Relaxed crystal structures

ZnMnF4 (Cmmm), relaxed in r2SCAN+U:
{"group": "Cmmm", "cell": {"a": 6.814, "b": 6.756, "c": 3.216}, "sites": [["Mn", "2a", 0, 0, 0], ["Zn", "2c", 0.5, 0, 0.5], ["F", "4g", 0.3101, 0, 0], ["F", "4j", 0, 0.2037, 0.5]]}

Ag3Mn2F7 (Cm), relaxed in r2SCAN+U:
{"group": "Cm", "cell": {"a": 10.74, "b": 3.205, "c": 9.872, "beta": 104.71}, "sites": [["Ag", "2a", 0.749, 0, 0], ["Ag", "2a", 0.3469, 0, 0.4005], ["Ag", "2a", 0.1712, 0, 0.6064], ["Mn", "2a", 0.0467, 0, 0.2027], ["Mn", "2a", 0.9557, 0, 0.795], ["F", "2a", 0.0701, 0, -0.0005], ["F", "2a", 0.0206, 0, 0.4018], ["F", "2a", 0.8444, 0, 0.5907], ["F", "2a", 0.409, 0, 0.1536], ["F", "2a", 0.3363, 0, 0.8357], ["F", "2a", 0.6837, 0, 0.2472], ["F", "2a", 0.5739, 0, 0.7567]]}

Ag3Mn2F7 (Amm2), relaxed in r2SCAN+U:
{"group": "Amm2", "cell": {"a": 3.181, "b": 18.408, "c": 5.798}, "sites": [["Ag", "2a", 0, 0, 0.466], ["Ag", "4e", 0.5, 0.2049, 0.4441], ["Mn", "4d", 0, 0.1051, -0.0093], ["F", "2a", 0, 0, 0.8576], ["F", "4d", 0, 0.2102, 0.124], ["F", "4e", 0.5, 0.0795, 0.2344], ["F", "4e", 0.5, 0.1295, 0.7682]]}
